Relaxed surfaces of V4N5 (I4/m)

Miller indices refer to the conventional cell with roughly a = 6.4 Å, c = 4.0 Å. A slab's termination, or an adsorbate's site, needn't be the most stable one. Unless it was free, the lattice is the bulk crystal's, which may come from another functional.

A (001) slab with H added as an adsorbate (1 H, 25 N and 20 V atoms), relaxed in RPBE with the first 27 atoms held:
46
Lattice="6.4483 0 0 0 6.4483 0 0 0 22.6029" pbc="T T F"
N 0 0 5.805
N 3.851 1.214 5.976
N 1.214 2.597 5.976
N 5.235 3.851 5.976
N 2.597 5.235 5.976
V 1.908 0.764 6.169
V 5.684 1.908 6.169
V 0.764 4.54 6.169
V 4.54 5.684 6.169
N 1.959 0.634 8.038
V 3.855 1.42 7.992
N 5.814 1.959 8.038
V 1.42 2.593 7.992
N 3.224 3.224 8.034
V 5.028 3.855 7.992
N 0.634 4.489 8.038
V 2.593 5.028 7.992
N 4.489 5.814 8.038
N 0 0 10.051
V 1.844 0.706 10.051
N 3.84 1.219 10.051
V 5.743 1.844 10.051
N 1.219 2.608 10.051
N 5.23 3.84 10.051
V 0.706 4.604 10.051
N 2.608 5.23 10.051
V 4.604 5.743 10.051
N 3.224 3.224 12.037
N 1.965 0.631 12.072
V 3.866 1.42 12.084
N 5.817 1.965 12.071
V 1.42 2.582 12.084
V 5.028 3.866 12.084
N 0.631 4.484 12.071
V 2.582 5.027 12.084
N 4.483 5.817 12.071
V 2.015 0.777 13.936
V 5.672 2.016 13.936
V 0.777 4.434 13.935
V 4.433 5.671 13.935
N 3.864 1.219 14.143
N 1.219 2.585 14.143
N 5.229 3.863 14.143
N 2.585 5.228 14.143
N 0.001 6.447 14.567
H -0.001 -0.001 15.598

A (001) slab with H added as an adsorbate (1 H, 25 N and 20 V atoms), relaxed in RPBE with the first 27 atoms held:
46
Lattice="6.4483 0 0 0 6.4483 0 0 0 22.6029" pbc="T T F"
N 0 0 5.805
N 3.851 1.214 5.976
N 1.214 2.597 5.976
N 5.235 3.851 5.976
N 2.597 5.235 5.976
V 1.908 0.764 6.169
V 5.684 1.908 6.169
V 0.764 4.54 6.169
V 4.54 5.684 6.169
N 1.959 0.634 8.038
V 3.855 1.42 7.992
N 5.814 1.959 8.038
V 1.42 2.593 7.992
N 3.224 3.224 8.034
V 5.028 3.855 7.992
N 0.634 4.489 8.038
V 2.593 5.028 7.992
N 4.489 5.814 8.038
N 0 0 10.051
V 1.844 0.706 10.051
N 3.84 1.219 10.051
V 5.743 1.844 10.051
N 1.219 2.608 10.051
N 5.23 3.84 10.051
V 0.706 4.604 10.051
N 2.608 5.23 10.051
V 4.604 5.743 10.051
N 1.97 0.63 12.045
V 3.855 1.433 12.079
N 5.818 1.951 12.09
V 1.39 2.572 12.075
N 3.203 3.219 12.068
V 5.021 3.851 12.124
N 0.61 4.505 12.065
V 2.574 5.019 12.086
N 4.46 5.804 12.054
V 2.02 0.655 13.899
V 0.624 4.744 13.92
V 4.445 5.7 13.918
V 5.663 1.85 13.962
N 3.848 1.235 14.137
N 5.28 3.88 14.139
N 1.21 2.546 14.213
N 2.551 5.206 14.159
N 6.414 0.016 14.256
H 1.933 2.952 14.82

A (001) slab with Cl added as an adsorbate (1 Cl, 25 N and 20 V atoms), relaxed in RPBE with the first 27 atoms held:
46
Lattice="6.4483 0 0 0 6.4483 0 0 0 22.6029" pbc="T T F"
N 0 0 5.805
N 3.851 1.214 5.976
N 1.214 2.597 5.976
N 5.235 3.851 5.976
N 2.597 5.235 5.976
V 1.908 0.764 6.169
V 5.684 1.908 6.169
V 0.764 4.54 6.169
V 4.54 5.684 6.169
N 1.959 0.634 8.038
V 3.855 1.42 7.992
N 5.814 1.959 8.038
V 1.42 2.593 7.992
N 3.224 3.224 8.034
V 5.028 3.855 7.992
N 0.634 4.489 8.038
V 2.593 5.028 7.992
N 4.489 5.814 8.038
N 0 0 10.051
V 1.844 0.706 10.051
N 3.84 1.219 10.051
V 5.743 1.844 10.051
N 1.219 2.608 10.051
N 5.23 3.84 10.051
V 0.706 4.604 10.051
N 2.608 5.23 10.051
V 4.604 5.743 10.051
N 0.64 4.474 12.046
N 1.956 0.657 12.066
V 3.947 1.134 12.096
N 5.783 1.975 12.071
V 1.496 2.649 12.074
N 3.233 3.211 12.069
V 4.943 3.934 12.119
V 2.581 5.096 12.088
N 4.527 5.8 12.122
V 1.836 0.816 13.946
V 5.718 1.854 13.915
V 0.722 4.461 13.905
N 3.896 1.19 14.123
N 1.242 2.626 14.098
N 5.287 3.863 14.06
N 2.521 5.222 14.152
V 4.274 5.68 14.222
N 0.117 0.119 14.251
Cl 4.438 5.63 16.49

A (001) slab (25 N and 20 V atoms), relaxed in RPBE with the first 27 atoms held:
45
Lattice="6.4483 0 0 0 6.4483 0 0 0 22.6029" pbc="T T F"
N 0 0 5.805
N 3.851 1.214 5.976
N 1.214 2.597 5.976
N 5.235 3.851 5.976
N 2.597 5.235 5.976
V 1.908 0.764 6.169
V 5.684 1.908 6.169
V 0.764 4.54 6.169
V 4.54 5.684 6.169
N 1.959 0.634 8.038
V 3.855 1.42 7.992
N 5.814 1.959 8.038
V 1.42 2.593 7.992
N 3.224 3.224 8.034
V 5.028 3.855 7.992
N 0.634 4.489 8.038
V 2.593 5.028 7.992
N 4.489 5.814 8.038
N 0 0 10.051
V 1.844 0.706 10.051
N 3.84 1.219 10.051
V 5.743 1.844 10.051
N 1.219 2.608 10.051
N 5.23 3.84 10.051
V 0.706 4.604 10.051
N 2.608 5.23 10.051
V 4.604 5.743 10.051
N 1.962 0.635 12.064
V 3.856 1.422 12.107
N 5.815 1.958 12.065
V 1.42 2.594 12.111
N 3.225 3.225 12.066
V 5.031 3.854 12.11
N 0.634 4.492 12.066
V 2.593 5.027 12.106
N 4.487 5.814 12.064
V 1.917 0.765 13.932
V 5.689 1.902 13.933
V 0.759 4.55 13.933
V 4.531 5.683 13.931
N 3.851 1.216 14.127
N 1.211 2.595 14.123
N 5.238 3.855 14.124
N 2.598 5.233 14.127
N 0.001 0 14.297
